Relaxed structures: R-3m KTbS2(0001) on Pm-3m BaSnO3(100)

6 cells of KTbS2(0001) on 5 of BaSnO3(100), with [11-20] along [010]; the film is strained by +2.1% and −1.8% in the plane and +0.0% along its normal. The learned potential PET-MAD placed the film on the substrate, for up to three pairs of terminations. DFT then relaxed up to 6 Å on each side of the interface, with the rest of the substrate held and the rest of the film rigid, and the same atoms of each slab alone.

The interface (25 Ba, 18 K, 75 O, 36 S, 25 Sn and 18 Tb atoms), relaxed in r2SCAN+rVV10:
197
Lattice="4.1233 0 0 0 20.6164 0 0 0 56" pbc="T T F"
O 2.059 2.06 7.081
O 2.059 6.183 7.081
O 2.059 10.307 7.081
O 2.059 14.43 7.081
O 2.059 18.553 7.081
Ba 0.001 -0.001 7.205
Ba 0.001 4.122 7.205
Ba 0.001 8.245 7.205
Ba 0.001 12.369 7.205
Ba 0.001 16.492 7.205
O 2.062 -0.002 9.142
O 0 2.06 9.142
Sn 2.061 2.059 9.12
O 2.062 4.122 9.142
O 0 6.183 9.142
Sn 2.061 6.183 9.12
O 2.062 8.245 9.142
O 0 10.307 9.142
Sn 2.061 10.306 9.12
O 2.062 12.368 9.142
O 0 14.43 9.142
Sn 2.061 14.429 9.12
O 2.062 16.491 9.142
O 0 18.553 9.142
Sn 2.061 18.552 9.12
O 2.061 2.062 11.191
Ba 4.121 4.12 11.22
O 2.061 6.185 11.191
Ba 4.121 8.244 11.22
O 2.061 10.309 11.191
Ba 4.121 12.367 11.22
O 2.061 14.432 11.191
Ba 4.121 16.49 11.22
O 2.061 18.555 11.191
Ba 4.121 20.614 11.22
O 2.062 0 13.254
O 0 2.062 13.254
Sn 2.062 2.062 13.254
O 2.062 4.123 13.254
O 0 6.185 13.254
Sn 2.062 6.185 13.254
O 2.062 8.246 13.254
O 0 10.308 13.254
Sn 2.062 10.308 13.254
O 2.062 12.37 13.254
O 0 14.431 13.254
Sn 2.062 14.431 13.254
O 2.062 16.493 13.254
O 0 18.555 13.254
Sn 2.062 18.555 13.254
Ba 0 0 15.316
O 2.062 2.062 15.316
Ba 0 4.123 15.316
O 2.062 6.185 15.316
Ba 0 8.246 15.316
O 2.062 10.308 15.316
Ba 0 12.37 15.316
O 2.062 14.431 15.316
Ba 0 16.493 15.316
O 2.062 18.555 15.316
O 2.062 0 17.378
O 0 2.062 17.378
Sn 2.062 2.062 17.378
O 2.062 4.123 17.378
O 0 6.185 17.378
Sn 2.062 6.185 17.378
O 2.062 8.246 17.378
O 0 10.308 17.378
Sn 2.062 10.308 17.378
O 2.062 12.37 17.378
O 0 14.431 17.378
Sn 2.062 14.431 17.378
O 2.062 16.493 17.378
O 0 18.555 17.378
Sn 2.062 18.555 17.378
Ba 0 0 19.439
O 2.062 2.062 19.439
Ba 0 4.123 19.439
O 2.062 6.185 19.439
Ba 0 8.246 19.439
O 2.062 10.308 19.439
Ba 0 12.37 19.439
O 2.062 14.431 19.439
Ba 0 16.493 19.439
O 2.062 18.555 19.439
O 2.062 0 21.517
O 0 2.06 21.515
Sn 2.062 2.067 21.502
O 2.062 4.128 21.526
O 0 6.18 21.512
Sn 2.062 6.191 21.5
O 2.062 8.247 21.487
O 0 10.315 21.498
Sn 2.062 10.306 21.49
O 2.062 12.372 21.515
O 0 14.439 21.509
Sn 2.062 14.432 21.498
O 2.062 16.497 21.51
O 0 18.557 21.517
Sn 2.062 18.556 21.494
O 2.062 10.262 23.546
Ba 0.001 0.023 23.59
O 2.062 2.027 23.571
Ba 0.001 4.144 23.603
O 2.062 6.246 23.573
Ba 0.001 8.25 23.588
Ba 0.001 12.371 23.578
O 2.062 14.474 23.567
Ba 0.001 16.467 23.584
O 2.062 18.551 23.567
O 2.063 4.152 25.517
O 2.063 12.36 25.497
O 0.001 2.024 25.644
Sn 2.063 2.12 25.61
Sn 2.063 6.184 25.614
O 0.001 10.275 25.592
Sn 2.063 10.346 25.569
Sn 2.063 14.376 25.614
O 0.001 14.452 25.611
Sn 2.063 18.544 25.58
O 2.063 0.005 25.729
O 0.001 6.27 25.651
O 2.063 16.473 25.73
O 0.001 18.543 25.714
O 2.063 8.275 25.76
K 0.002 0.051 27.574
K 0.002 8.413 27.616
K 0.002 16.301 27.579
S 2.065 14.856 29.423
S 0.004 11.263 29.526
S 0.004 4.556 29.629
S 2.065 1.062 29.659
S 2.065 7.849 29.725
S 0.004 18.347 29.69
Tb 0.003 13.636 30.872
Tb 2.066 3.433 30.996
Tb 2.065 10.248 31.028
Tb 2.065 17.136 31.063
Tb 0.004 0.001 31.194
Tb 0.004 6.773 31.18
S 2.065 12.606 32.455
S 0.004 15.941 32.493
S 0.004 2.314 32.592
S 0.004 9.153 32.599
S 2.065 19.424 32.631
S 2.065 5.665 32.658
K 2.065 1.152 34.712
K 0.004 4.588 34.712
K 2.065 8.024 34.712
K 0.004 11.46 34.712
K 2.065 14.896 34.712
K 0.004 18.332 34.712
S 2.065 3.433 36.864
S 0.003 6.869 36.864
S 2.065 10.306 36.864
S 0.003 13.742 36.864
S 2.065 17.178 36.864
S 0.003 20.614 36.864
Tb 0.004 2.297 38.351
Tb 2.066 5.734 38.351
Tb 0.004 9.17 38.351
Tb 2.066 12.606 38.351
Tb 0.004 16.042 38.351
Tb 2.066 19.478 38.351
S 2.066 1.16 39.839
S 0.004 4.596 39.839
S 2.066 8.033 39.839
S 0.004 11.469 39.839
S 2.066 14.905 39.839
S 0.004 18.341 39.839
K 0.004 0.007 41.989
K 2.065 3.443 41.989
K 0.004 6.879 41.989
K 2.065 10.315 41.989
K 0.004 13.751 41.989
K 2.065 17.187 41.989
S 0.002 2.338 44.121
S 2.063 5.741 44.118
S 0.002 9.21 44.121
S 2.063 12.613 44.118
S 0.002 16.082 44.121
S 2.063 19.485 44.118
Tb 2.062 1.169 45.586
Tb 0.001 4.646 45.619
Tb 2.062 8.042 45.586
Tb 0.001 11.518 45.619
Tb 2.062 14.914 45.586
Tb 0.001 18.39 45.619
S 0.004 0.069 47.06
S 2.064 3.495 47.096
S 0.004 6.941 47.06
S 2.064 10.367 47.096
S 0.004 13.813 47.06
S 2.064 17.239 47.096
K 0.004 2.364 48.928
K 0.004 9.236 48.928
K 0.004 16.108 48.928

The strained slab of R-3m KTbS2(0001) alone (18 K, 36 S and 18 Tb atoms), relaxed in r2SCAN+rVV10:
72
Lattice="4.1233 0 0 0 20.6164 0 0 0 34.56" pbc="T T F"
K 0.006 2.228 6.712
K 0.006 9.1 6.712
K 0.006 15.972 6.712
S 2.067 1.099 8.512
S 0.006 4.532 8.542
S 2.067 7.971 8.512
S 0.006 11.404 8.543
S 2.067 14.843 8.512
S 0.005 18.276 8.543
Tb 2.067 3.43 10.027
Tb 0.006 6.822 10.004
Tb 2.067 10.302 10.027
Tb 0.006 13.694 10.004
Tb 2.067 17.174 10.027
Tb 0.005 20.566 10.004
S 0.005 2.269 11.502
S 2.067 5.734 11.503
S 0.006 9.141 11.502
S 2.067 12.607 11.503
S 0.005 16.013 11.502
S 2.067 19.479 11.503
K 2.067 1.167 13.641
K 0.005 4.603 13.641
K 2.067 8.039 13.641
K 0.005 11.475 13.641
K 2.067 14.911 13.641
K 0.005 18.347 13.641
S 0.004 0.012 15.793
S 2.066 3.448 15.793
S 0.004 6.884 15.793
S 2.066 10.32 15.793
S 0.004 13.756 15.793
S 2.066 17.192 15.793
Tb 0.005 2.312 17.28
Tb 2.067 5.748 17.28
Tb 0.005 9.184 17.28
Tb 2.067 12.62 17.28
Tb 0.005 16.056 17.28
Tb 2.067 19.492 17.28
S 2.067 1.175 18.768
S 0.005 4.611 18.768
S 2.067 8.047 18.768
S 0.005 11.483 18.768
S 2.067 14.919 18.768
S 0.005 18.355 18.768
K 0.005 0.021 20.919
K 2.067 3.457 20.919
K 0.005 6.894 20.919
K 2.067 10.33 20.919
K 0.005 13.766 20.919
K 2.067 17.202 20.919
S 2.065 5.755 23.047
S 2.065 12.627 23.047
S 2.065 19.5 23.047
S 0.003 2.353 23.051
S 0.003 9.225 23.051
S 0.003 16.097 23.051
Tb 2.063 1.184 24.515
Tb 0.002 4.66 24.548
Tb 2.063 8.056 24.515
Tb 0.002 11.532 24.548
Tb 2.063 14.928 24.515
Tb 0.002 18.404 24.548
S 0.006 0.084 25.989
S 2.065 3.51 26.025
S 0.006 6.956 25.989
S 2.065 10.382 26.025
S 0.006 13.828 25.989
S 2.065 17.254 26.025
K 0.006 2.379 27.857
K 0.006 9.251 27.857
K 0.006 16.123 27.857

The interface (25 Ba, 18 K, 75 O, 36 S, 25 Sn and 18 Tb atoms), relaxed in r2SCAN+rVV10:
197
Lattice="4.1233 0 0 0 20.6164 0 0 0 56" pbc="T T F"
O 2.064 -0.002 6.982
Sn 2.06 2.06 7.001
O 4.122 2.059 6.982
O 2.064 4.122 6.982
Sn 2.06 6.184 7.001
O 4.122 6.182 6.982
O 2.064 8.245 6.982
Sn 2.06 10.307 7.001
O 4.122 10.306 6.982
O 2.064 12.368 6.982
Sn 2.06 14.43 7.001
O 4.122 14.429 6.982
O 2.064 16.491 6.982
Sn 2.06 18.553 7.001
O 4.122 18.552 6.982
O 2.062 2.061 9.027
Ba 4.122 4.12 8.973
O 2.062 6.184 9.027
Ba 4.122 8.243 8.973
O 2.062 10.307 9.027
Ba 4.122 12.366 8.973
O 2.062 14.43 9.027
Ba 4.122 16.49 8.973
O 2.062 18.554 9.027
Ba 4.122 20.613 8.973
O 2.064 -0.002 11.084
O 0.001 2.061 11.083
Sn 2.062 2.06 11.089
O 2.064 4.122 11.084
O 0.001 6.184 11.083
Sn 2.062 6.183 11.089
O 2.064 8.245 11.084
O 0.001 10.308 11.083
Sn 2.062 10.306 11.089
O 2.064 12.368 11.084
O 0.001 14.431 11.083
Sn 2.062 14.43 11.089
O 2.064 16.491 11.084
O 0.001 18.554 11.083
Sn 2.062 18.553 11.089
Ba 0 0 13.144
O 2.062 2.062 13.144
Ba 0 4.123 13.144
O 2.062 6.185 13.144
Ba 0 8.246 13.144
O 2.062 10.308 13.144
Ba 0 12.37 13.144
O 2.062 14.431 13.144
Ba 0 16.493 13.144
O 2.062 18.555 13.144
O 2.062 0 15.205
O 0 2.062 15.205
Sn 2.062 2.062 15.205
O 2.062 4.123 15.205
O 0 6.185 15.205
Sn 2.062 6.185 15.205
O 2.062 8.246 15.205
O 0 10.308 15.205
Sn 2.062 10.308 15.205
O 2.062 12.37 15.205
O 0 14.431 15.205
Sn 2.062 14.431 15.205
O 2.062 16.493 15.205
O 0 18.555 15.205
Sn 2.062 18.555 15.205
Ba 0 0 17.267
O 2.062 2.062 17.267
Ba 0 4.123 17.267
O 2.062 6.185 17.267
Ba 0 8.246 17.267
O 2.062 10.308 17.267
Ba 0 12.37 17.267
O 2.062 14.431 17.267
Ba 0 16.493 17.267
O 2.062 18.555 17.267
O 2.062 0 19.329
O 0 2.062 19.329
Sn 2.062 2.062 19.329
O 2.062 4.123 19.329
O 0 6.185 19.329
Sn 2.062 6.185 19.329
O 2.062 8.246 19.329
O 0 10.308 19.329
Sn 2.062 10.308 19.329
O 2.062 12.37 19.329
O 0 14.431 19.329
Sn 2.062 14.431 19.329
O 2.062 16.493 19.329
O 0 18.555 19.329
Sn 2.062 18.555 19.329
Ba 0 0.018 21.356
O 2.062 2.095 21.4
Ba 0 4.122 21.39
O 2.062 6.152 21.399
Ba 0 8.232 21.351
O 2.062 10.324 21.372
Ba 0 12.39 21.37
O 2.062 14.432 21.397
Ba 0 16.474 21.371
O 2.062 18.542 21.373
O 2.062 0.002 23.386
O 2.062 8.246 23.377
O 0.001 10.315 23.402
Sn 2.062 10.318 23.421
O 0.001 18.549 23.408
Sn 2.062 18.548 23.421
O 0.001 2.066 23.466
Sn 2.062 2.067 23.489
O 2.062 4.127 23.547
O 0.001 6.185 23.467
Sn 2.062 6.181 23.487
O 2.062 12.373 23.462
O 0.001 14.432 23.465
Sn 2.062 14.434 23.489
O 2.062 16.494 23.463
Ba 0.001 8.321 25.278
Ba 0.002 20.527 25.302
O 2.062 10.262 25.445
Ba 0.001 12.286 25.426
Ba 0.001 16.589 25.434
O 2.062 18.6 25.445
O 2.062 1.99 25.528
Ba 0.001 4.131 25.52
O 2.062 6.277 25.531
O 2.061 14.431 25.52
K 2.068 0.92 27.91
K 2.068 7.45 27.946
K 2.07 14.418 28.006
S 0.008 20.274 29.648
S 2.071 3.14 29.738
S 2.071 9.904 29.742
S 0.009 13.305 29.747
S 2.071 16.807 29.691
S 0.008 6.463 29.773
Tb 2.07 19.109 31.137
Tb 0.009 1.974 31.202
Tb 0.009 8.822 31.222
Tb 2.071 12.185 31.23
Tb 0.009 15.697 31.202
Tb 2.07 5.366 31.272
S 2.071 0.803 32.661
S 0.009 4.241 32.74
S 2.071 7.682 32.732
S 0.009 11.114 32.731
S 2.071 14.55 32.685
S 0.009 18.018 32.652
K 2.071 3.133 34.841
K 0.009 6.569 34.841
K 2.071 10.005 34.841
K 0.009 13.441 34.841
K 2.071 16.877 34.841
K 0.009 20.314 34.841
S 0.008 1.978 36.993
S 2.07 5.415 36.993
S 0.008 8.851 36.993
S 2.07 12.287 36.993
S 0.008 15.723 36.993
S 2.07 19.159 36.993
Tb 2.071 0.843 38.48
Tb 0.009 4.279 38.48
Tb 2.071 7.715 38.48
Tb 0.009 11.151 38.48
Tb 2.071 14.587 38.48
Tb 0.009 18.023 38.48
S 2.071 3.142 39.968
S 0.009 6.578 39.968
S 2.071 10.014 39.968
S 0.009 13.45 39.968
S 2.071 16.886 39.968
S 0.009 20.322 39.968
K 0.009 1.988 42.118
K 2.071 5.424 42.118
K 0.009 8.86 42.118
K 2.071 12.296 42.118
K 0.009 15.732 42.118
K 2.071 19.168 42.118
S 0.007 4.286 44.247
S 0.007 11.158 44.247
S 0.007 18.03 44.247
S 2.069 0.883 44.25
S 2.069 7.755 44.25
S 2.069 14.627 44.25
Tb 2.068 3.191 45.748
Tb 0.006 6.587 45.714
Tb 2.068 10.063 45.748
Tb 0.006 13.459 45.714
Tb 2.068 16.935 45.748
Tb 0.006 20.331 45.714
S 0.008 2.04 47.224
S 2.071 5.486 47.189
S 0.008 8.912 47.224
S 2.071 12.358 47.189
S 0.008 15.784 47.224
S 2.071 19.23 47.189
K 2.071 0.909 49.056
K 2.071 7.781 49.056
K 2.071 14.653 49.056
